Relaxed structures: I-42d AgGaS2(101) on F-43m GaAs(100)

2 cells of AgGaS2(101) on 4 of GaAs(100), with [010] along [001]; the film is strained by −1.5% and −4.2% in the plane and +3.0% along its normal. The learned potential PET-MAD placed the film on the substrate, for up to three pairs of terminations. DFT then relaxed up to 6 Å on each side of the interface, with the rest of the substrate held and the rest of the film rigid, and the same atoms of each slab alone.

The interface (20 Ag, 32 As, 52 Ga and 40 S atoms), relaxed in r2SCAN+rVV10:
144
Lattice="3.9949 3.9949 0 -7.9899 7.9899 0 0 0 60.48" pbc="T T F"
Ga 0.001 -0.001 6.816
Ga -3.994 3.994 6.816
As -0.006 2.286 6.911
As -0.003 5.702 6.91
As -4.001 6.281 6.911
As -3.998 9.697 6.91
Ga 1.994 1.995 8.418
Ga -2.001 5.99 8.418
Ga 1.993 5.991 8.417
Ga -2.002 9.986 8.417
As -2 3.992 9.866
As 1.999 3.991 9.865
As -5.995 7.987 9.866
As -1.996 7.986 9.865
Ga 0 0 11.273
Ga -3.995 3.995 11.273
Ga 0 3.995 11.273
Ga -3.995 7.99 11.273
As 0 1.997 12.686
As -3.995 5.992 12.686
As 0 5.992 12.686
As -3.995 9.987 12.686
Ga -1.998 1.998 14.098
Ga 1.997 1.998 14.098
Ga -5.992 5.992 14.098
Ga -1.998 5.992 14.098
As -1.998 3.995 15.51
As 1.997 3.995 15.51
As -5.992 7.99 15.51
As -1.998 7.99 15.51
Ga 0 0 16.923
Ga -3.995 3.995 16.923
Ga 0 3.995 16.923
Ga -3.995 7.99 16.923
As 0 1.997 18.335
As -3.995 5.992 18.335
As 0 5.992 18.335
As -3.995 9.987 18.335
Ga -1.998 1.998 19.748
Ga 1.998 1.997 19.748
Ga -5.992 5.992 19.748
Ga -1.998 5.992 19.748
As -1.998 3.995 21.16
As 1.997 3.995 21.16
As -5.992 7.99 21.16
As -1.998 7.99 21.16
Ga 0.002 4.022 22.574
Ga 3.986 4.002 22.573
Ga -3.984 7.952 22.554
Ga -0.004 7.983 22.588
As -3.972 9.951 23.922
As -0.024 2.028 23.97
As -4.003 5.982 24.006
As 0.024 5.999 24.032
Ga -5.973 9.919 25.285
Ga -1.997 5.988 25.418
Ga -2.036 10.02 25.405
Ga -1.965 1.967 25.48
As 2.292 3.852 26.75
As -6.296 8.048 26.841
As -1.911 8 26.82
As -2.089 4.043 27.005
Ga -4.121 7.794 27.612
Ga 0.193 4.196 27.711
Ag -0.151 0.752 28.722
Ag -0.374 7.339 28.699
Ag -2.257 5.077 29.46
S 1.078 5.402 29.496
S -3.955 7.074 29.757
Ag -4.894 9.304 30.364
S 0.758 2.011 30.817
S -0.835 7.99 31.153
Ga 0.603 4.261 31.359
Ga -5.187 6.158 31.464
S -3.375 10.627 31.84
S -1.568 4.54 31.911
Ga 0.189 0.724 32.635
Ga -1.819 6.67 32.676
S 1.972 4.839 33.073
S -3.993 6.992 33.204
Ag -4.206 9.433 33.921
Ag -2.234 3.253 33.986
S -0.704 7.197 34.581
S -6.696 9.194 34.581
Ag 1.32 3.665 35.164
Ag -4.672 5.663 35.164
S -1.034 3.874 36.099
S -3.032 9.867 36.099
Ga -1.228 6.088 36.498
Ga -7.221 8.085 36.498
S 2.634 4.427 37.167
S -3.359 6.424 37.167
Ga -1.701 2.564 37.826
Ga -3.699 8.557 37.826
S 0.082 6.752 38.229
S -5.91 8.75 38.229
Ag 1.869 3.109 39.17
Ag -4.123 5.106 39.17
S -0.593 3.091 39.743
S -2.591 9.084 39.743
Ag -0.567 5.552 40.326
Ag -6.559 7.55 40.326
S 3.071 3.764 41.261
S -2.921 5.761 41.261
Ga -1.118 1.982 41.66
Ga -3.115 7.975 41.66
S 0.747 6.314 42.328
S -5.246 8.311 42.328
Ga 2.404 2.454 42.988
Ga -3.588 4.451 42.988
S 0.193 2.647 43.39
S -1.805 8.639 43.39
Ag -0.018 4.996 44.331
Ag -6.01 6.993 44.331
S -2.48 4.978 44.904
S -4.477 10.971 44.904
Ag -0.456 1.447 45.487
Ag -2.454 7.439 45.487
S 1.184 5.651 46.422
S -4.808 7.648 46.422
Ga -3.005 3.869 46.821
Ga -5.002 9.862 46.821
S 0.858 2.208 47.49
S -1.14 8.2 47.49
Ga 0.517 4.341 48.149
Ga -5.475 6.338 48.149
S -1.694 4.534 48.551
S -3.692 10.526 48.551
Ag 0.034 0.901 49.519
Ag -1.963 6.894 49.519
S 1.565 4.879 50.08
S -4.427 6.876 50.08
Ag -2.195 3.341 50.676
Ag -4.192 9.333 50.676
S 1.38 1.621 51.519
S -0.618 7.613 51.519
Ga 0.994 3.833 52.058
Ga -4.998 5.831 52.058
Ga -1.766 6.121 52.68
Ga -7.758 8.119 52.68
S -1.107 4.027 52.842
S -3.104 10.019 52.842
S 2.353 4.599 53.665
S -3.639 6.597 53.665

The strained slab of I-42d AgGaS2(101) alone (20 Ag, 20 Ga and 40 S atoms), relaxed in r2SCAN+rVV10:
80
Lattice="3.9949 3.9949 0 -7.9899 7.9899 0 0 0 38.4" pbc="T T F"
S 0.966 5.006 6.938
S -5.027 7.003 6.938
Ag -0.734 1.285 7.385
Ag -2.731 7.278 7.385
Ag -2.66 3.212 8.068
Ag -4.658 9.204 8.068
S 1.03 1.942 8.814
S -0.967 7.934 8.814
Ga 0.732 4.216 9.019
Ga -5.26 6.213 9.02
S -1.402 4.497 9.78
S -3.4 10.489 9.78
Ga 0.206 0.628 10.485
Ga -1.792 6.621 10.485
S 1.988 4.838 10.84
S -4.004 6.835 10.84
Ag -2.203 3.208 11.807
Ag -4.201 9.2 11.807
S -0.687 7.202 12.381
S -6.68 9.2 12.381
Ag 1.337 3.67 12.964
Ag -4.656 5.668 12.964
S -1.018 3.88 13.899
S -3.015 9.872 13.899
Ga -1.212 6.093 14.298
Ga -7.204 8.09 14.298
S 2.65 4.432 14.967
S -3.342 6.429 14.967
Ga -1.685 2.57 15.626
Ga -3.683 8.562 15.626
S 0.098 6.757 16.029
S -5.894 8.755 16.029
Ag 1.885 3.114 16.97
Ag -4.107 5.112 16.97
S -0.577 3.097 17.543
S -2.574 9.089 17.543
Ag -0.551 5.557 18.126
Ag -6.543 7.555 18.126
S 3.088 3.769 19.061
S -2.905 5.766 19.061
Ga -1.101 1.987 19.46
Ga -3.099 7.98 19.46
S 0.763 6.319 20.128
S -5.229 8.316 20.128
Ga 2.42 2.459 20.787
Ga -3.572 4.456 20.787
S 0.209 2.652 21.19
S -1.789 8.644 21.19
Ag -0.002 5.001 22.131
Ag -5.994 6.999 22.131
S -2.464 4.984 22.704
S -4.461 10.976 22.704
Ag -0.44 1.452 23.287
Ag -2.437 7.444 23.287
S 1.201 5.656 24.222
S -4.792 7.654 24.222
Ga -2.988 3.874 24.621
Ga -4.986 9.867 24.621
S 0.874 2.213 25.29
S -1.124 8.206 25.29
Ga 0.533 4.346 25.949
Ga -5.459 6.343 25.949
S -1.678 4.539 26.351
S -3.675 10.531 26.351
Ag 0.05 0.907 27.319
Ag -1.947 6.899 27.319
S 1.582 4.884 27.88
S -4.411 6.881 27.88
Ag -2.179 3.346 28.476
Ag -4.176 9.338 28.476
S 1.396 1.626 29.319
S -0.601 7.618 29.319
Ga 1.01 3.838 29.858
Ga -4.982 5.836 29.858
Ga -1.749 6.126 30.48
Ga -7.742 8.124 30.48
S -1.091 4.032 30.642
S -3.088 10.024 30.642
S 2.369 4.605 31.465
S -3.623 6.602 31.465

The interface (20 Ag, 32 As, 52 Ga and 40 S atoms), relaxed in r2SCAN+rVV10:
144
Lattice="3.9949 3.9949 0 -7.9899 7.9899 0 0 0 60.48" pbc="T T F"
Ga 0.001 -0.001 6.999
Ga -3.994 3.994 6.999
As -0.006 2.286 7.093
As -0.003 5.702 7.093
As -4.001 6.281 7.093
As -3.998 9.697 7.093
Ga 1.994 1.995 8.601
Ga -2.001 5.99 8.601
Ga 1.993 5.991 8.6
Ga -2.002 9.986 8.6
As -2 3.992 10.048
As 1.999 3.991 10.047
As -5.995 7.987 10.048
As -1.996 7.986 10.047
Ga 0 0 11.456
Ga -3.995 3.995 11.456
Ga 0 3.995 11.456
Ga -3.995 7.99 11.456
As 0 1.997 12.868
As -3.995 5.992 12.868
As 0 5.992 12.868
As -3.995 9.987 12.868
Ga -1.998 1.998 14.281
Ga 1.997 1.998 14.281
Ga -5.992 5.992 14.281
Ga -1.998 5.992 14.281
As -1.998 3.995 15.693
As 1.997 3.995 15.693
As -5.992 7.99 15.693
As -1.998 7.99 15.693
Ga 0 0 17.106
Ga -3.995 3.995 17.106
Ga 0 3.995 17.106
Ga -3.995 7.99 17.106
As 0 1.997 18.518
As -3.995 5.992 18.518
As 0 5.992 18.518
As -3.995 9.987 18.518
Ga -1.998 1.998 19.93
Ga 1.998 1.997 19.93
Ga -5.992 5.992 19.93
Ga -1.998 5.992 19.93
As -1.998 3.995 21.343
As 1.997 3.995 21.343
As -5.992 7.99 21.343
As -1.998 7.99 21.343
Ga 0 3.984 22.75
Ga -3.99 8.056 22.739
Ga -0.008 7.951 22.76
Ga -3.99 11.977 22.766
As -4.018 6.037 24.055
As 0.043 1.986 24.182
As -0.02 5.939 24.18
As -3.961 10.016 24.24
Ga -2.111 5.987 25.519
Ga -1.964 2.001 25.559
Ga -5.884 6.053 25.593
Ga -5.966 9.973 25.654
As -2.27 3.952 26.893
As -1.828 8.014 26.854
As 1.638 3.999 26.991
As -5.844 8.036 27.111
Ga -0.438 4.671 28.211
Ga -0.1 7.064 28.339
Ga -3.694 8.062 28.29
S 2.653 4.379 29.008
Ga -7.129 7.821 29.137
S -3.353 6.087 29.196
S -3.031 9.688 29.982
S -0.724 3.702 30.228
Ga 1.357 3.279 30.709
Ga -4.79 5.403 30.7
S -0.486 7.209 30.72
S -6.303 9.024 30.882
Ag -2.41 2.821 32.041
Ag -4.084 8.807 32.19
S 2.071 4.349 32.589
S -4.009 6.353 32.608
Ag -1.386 6.354 32.949
Ag -7.408 8.445 33.028
S -1.329 3.998 34.049
S -3.313 10.091 34.132
Ga 0.895 3.778 34.47
Ga -5.098 5.776 34.47
S 1.231 1.648 35.139
S -0.766 7.64 35.139
Ga -2.628 3.305 35.798
Ga -4.626 9.297 35.798
S 1.559 5.088 36.2
S -4.433 7.086 36.2
Ag -0.086 0.883 37.142
Ag -2.084 6.875 37.142
S -2.101 4.413 37.715
S -4.099 10.406 37.715
Ag 0.359 4.439 38.298
Ag -5.633 6.437 38.298
S 0.569 2.085 39.232
S -1.429 8.078 39.232
Ga -3.211 3.889 39.632
Ga -5.208 9.881 39.632
S 1.121 5.753 40.3
S -4.872 7.751 40.3
Ga -0.742 1.418 40.959
Ga -2.739 7.41 40.959
S -2.546 5.199 41.362
S -4.544 11.191 41.362
Ag -0.197 4.988 42.303
Ag -6.189 6.986 42.303
S -0.214 2.526 42.876
S -2.212 8.519 42.876
Ag 2.246 2.552 43.459
Ag -3.746 4.55 43.459
S 0.458 6.191 44.394
S -5.534 8.188 44.394
Ga -1.324 2.002 44.793
Ga -3.321 7.994 44.793
S 3.008 3.866 45.462
S -2.985 5.864 45.462
Ga -0.852 5.523 46.121
Ga -6.844 7.521 46.121
S -0.659 3.312 46.523
S -2.657 9.304 46.523
Ag 1.69 3.101 47.464
Ag -4.302 5.099 47.464
S -0.325 6.632 48.037
S -6.317 8.629 48.037
Ag -1.843 2.652 48.618
Ag -3.841 8.645 48.618
S 2.342 4.282 49.576
S -3.65 6.28 49.576
Ga -1.436 6.065 49.931
Ga -7.428 8.062 49.931
S -1.048 3.938 50.64
S -3.046 9.931 50.64
Ga 1.085 3.653 51.401
Ga -4.907 5.65 51.401
S -0.603 7.373 51.605
S -6.595 9.371 51.605
Ag -2.303 2.613 52.317
Ag -4.301 8.605 52.317
Ag -0.377 0.677 52.998
Ag -2.375 6.669 52.998
S 1.331 4.434 53.486
S -4.662 6.432 53.486

The strained slab of I-42d AgGaS2(101) alone (20 Ag, 20 Ga and 40 S atoms), relaxed in r2SCAN+rVV10:
80
Lattice="3.9949 3.9949 0 -7.9899 7.9899 0 0 0 38.4" pbc="T T F"
S 2.736 4.07 6.939
S -3.257 6.067 6.939
S -0.734 3.482 7.781
S -2.731 9.474 7.782
Ga -1.377 5.586 7.916
Ga -7.37 7.583 7.915
Ga 1.377 3.293 8.535
Ga -4.615 5.29 8.536
S -0.197 7.07 9.047
S -6.19 9.068 9.046
Ag -1.766 2.793 9.98
Ag -3.765 8.786 9.98
S 1.939 4.324 10.517
S -4.054 6.322 10.518
Ag 0.423 0.429 11.03
Ag -1.575 6.421 11.03
S -1.323 4.054 12.076
S -3.321 10.047 12.076
Ga 0.892 3.785 12.449
Ga -5.1 5.783 12.449
S 1.229 1.655 13.117
S -0.769 7.647 13.117
Ga -2.631 3.312 13.777
Ga -4.629 9.305 13.777
S 1.557 5.096 14.179
S -4.436 7.093 14.179
Ag -0.089 0.89 15.12
Ag -2.087 6.883 15.12
S -2.104 4.42 15.693
S -4.101 10.413 15.693
Ag 0.357 4.447 16.276
Ag -5.636 6.444 16.276
S 0.566 2.092 17.211
S -1.432 8.085 17.211
Ga -3.213 3.896 17.61
Ga -5.211 9.888 17.61
S 1.118 5.76 18.279
S -4.874 7.758 18.279
Ga -0.744 1.425 18.938
Ga -2.742 7.418 18.938
S -2.549 5.206 19.34
S -4.546 11.199 19.34
Ag -0.2 4.996 20.282
Ag -6.192 6.993 20.282
S -0.217 2.534 20.855
S -2.215 8.526 20.855
Ag 2.244 2.56 21.438
Ag -3.749 4.557 21.438
S 0.455 6.198 22.372
S -5.537 8.195 22.372
Ga -1.326 2.009 22.772
Ga -3.324 8.001 22.772
S 3.005 3.873 23.44
S -2.987 5.871 23.44
Ga -0.855 5.531 24.099
Ga -6.847 7.528 24.099
S -0.662 3.319 24.502
S -2.659 9.312 24.502
Ag 1.687 3.109 25.443
Ag -4.305 5.106 25.443
S -0.328 6.639 26.016
S -6.32 8.636 26.016
Ag -1.846 2.66 26.596
Ag -3.843 8.652 26.596
S 2.339 4.289 27.555
S -3.653 6.287 27.555
Ga -1.438 6.072 27.91
Ga -7.431 8.07 27.91
S -1.051 3.946 28.619
S -3.049 9.938 28.619
Ga 1.083 3.66 29.38
Ga -4.91 5.657 29.38
S -0.605 7.381 29.583
S -6.598 9.378 29.583
Ag -2.306 2.62 30.296
Ag -4.303 8.612 30.296
Ag -0.38 0.684 30.977
Ag -2.378 6.676 30.977
S 1.328 4.442 31.465
S -4.664 6.439 31.465

The interface (20 Ag, 32 As, 52 Ga and 40 S atoms), relaxed in r2SCAN+rVV10:
144
Lattice="3.9949 3.9949 0 -7.9899 7.9899 0 0 0 61.44" pbc="T T F"
As 0.002 5.972 6.611
As -3.993 9.967 6.611
Ga -1.498 5.989 8.397
Ga 1.494 5.989 8.403
Ga -5.493 9.984 8.397
Ga -2.501 9.984 8.403
As -1.999 3.994 9.723
As 1.998 3.991 9.724
As -5.993 7.989 9.723
As -1.997 7.986 9.724
Ga 0 0.022 11.156
Ga -3.995 4.017 11.156
Ga -0.001 3.974 11.155
Ga -3.996 7.969 11.155
As 0 1.997 12.571
As -3.995 5.992 12.571
As 0 5.992 12.571
As -3.995 9.987 12.571
Ga -1.998 1.998 13.983
Ga 1.997 1.998 13.983
Ga -5.992 5.992 13.983
Ga -1.998 5.992 13.983
As -1.998 3.995 15.396
As 1.997 3.995 15.396
As -5.992 7.99 15.396
As -1.998 7.99 15.396
Ga 0 0 16.808
Ga -3.995 3.995 16.808
Ga 0 3.995 16.808
Ga -3.995 7.99 16.808
As 0 1.997 18.221
As -3.995 5.992 18.221
As 0 5.992 18.221
As -3.995 9.987 18.221
Ga -1.998 1.998 19.633
Ga 1.998 1.997 19.633
Ga -5.992 5.992 19.633
Ga -1.998 5.992 19.633
As -1.998 3.995 21.046
As 1.997 3.995 21.046
As -5.992 7.99 21.046
As -1.998 7.99 21.046
Ga 0 0 22.458
Ga -3.995 3.995 22.458
Ga 0 3.995 22.458
Ga -3.995 7.99 22.458
As 0.116 1.983 23.853
As -4.065 6.005 23.86
As -0.031 5.987 23.85
As -3.99 9.994 23.895
Ga -1.93 1.967 25.114
Ga -2.075 6.036 25.241
Ga -6.024 6.024 25.366
Ga -5.926 9.978 25.407
As -2.031 3.93 26.469
As 2.036 4.1 26.691
As -2.068 7.983 26.73
As -5.98 7.981 26.904
Ga -0.106 4.383 27.858
Ga 0.043 7.744 27.948
Ga -0.065 0.323 28.256
Ga -3.954 7.491 28.285
As 0.234 2.526 29.412
As -3.419 5.498 29.492
Ag -0.811 5.967 29.715
S -1.839 2.411 30.334
S -3.61 8.801 30.348
Ag -7.001 7.151 30.394
Ag 2.235 3.656 30.526
Ag -1.21 8.832 31.182
S -0.55 6.527 32.195
S -6.604 8.734 32.232
Ga -4.408 8.28 32.475
Ga 1.696 6.262 32.586
S 2.011 4.076 33.129
S -4.05 6.151 33.181
Ga -1.917 5.791 33.84
Ga -3.855 11.764 33.854
S -3.6 9.546 34.186
S -1.593 3.588 34.255
Ag 0.781 3.311 35.189
Ag -5.279 5.312 35.225
S 0.748 0.848 35.763
S -1.25 6.84 35.763
Ag -2.784 2.872 36.346
Ag -4.781 8.864 36.346
S 1.42 4.512 37.281
S -4.572 6.51 37.281
Ga 3.633 4.318 37.68
Ga -2.359 6.316 37.68
S -2.023 4.186 38.349
S -4.02 10.178 38.349
Ga 0.11 3.845 39.008
Ga -1.887 9.838 39.008
S 0.303 1.634 39.41
S -1.695 7.626 39.41
Ag -3.34 3.421 40.351
Ag -5.338 9.413 40.351
S 0.637 4.954 40.925
S -5.355 6.951 40.925
Ag -0.897 0.985 41.508
Ag -2.895 6.977 41.508
S -2.685 4.623 42.442
S -4.683 10.615 42.442
Ga -0.472 4.429 42.842
Ga -2.47 10.421 42.842
S -0.136 2.299 43.51
S -2.133 8.291 43.51
Ga 0 7.951 44.169
Ga -5.993 9.948 44.169
S 0.192 5.739 44.572
S -5.8 7.737 44.572
Ag -1.453 1.534 45.513
Ag -3.451 7.526 45.513
S 2.524 3.067 46.086
S -3.468 5.064 46.086
Ag -1.008 5.09 46.669
Ag -7 7.088 46.669
S -0.798 2.736 47.604
S -2.796 8.728 47.604
Ga 1.415 2.542 48.003
Ga -0.583 8.534 48.003
S -0.246 6.404 48.671
S -6.239 8.402 48.671
Ga 1.887 6.064 49.331
Ga -4.106 8.061 49.331
S 2.079 3.852 49.733
S -3.913 5.85 49.733
Ag -1.553 5.581 50.701
Ag -7.545 7.578 50.701
S -1.571 3.117 51.262
S -3.568 9.109 51.262
Ag 0.886 3.351 51.857
Ag -5.106 5.349 51.857
S -0.833 6.926 52.701
S -6.826 8.924 52.701
Ga 1.379 6.541 53.24
Ga -4.614 8.538 53.24
Ga 3.667 3.781 53.862
Ga -2.326 5.778 53.862
S 1.573 4.44 54.024
S -4.42 6.437 54.024
S -1.85 3.905 54.847
S -3.847 9.897 54.847
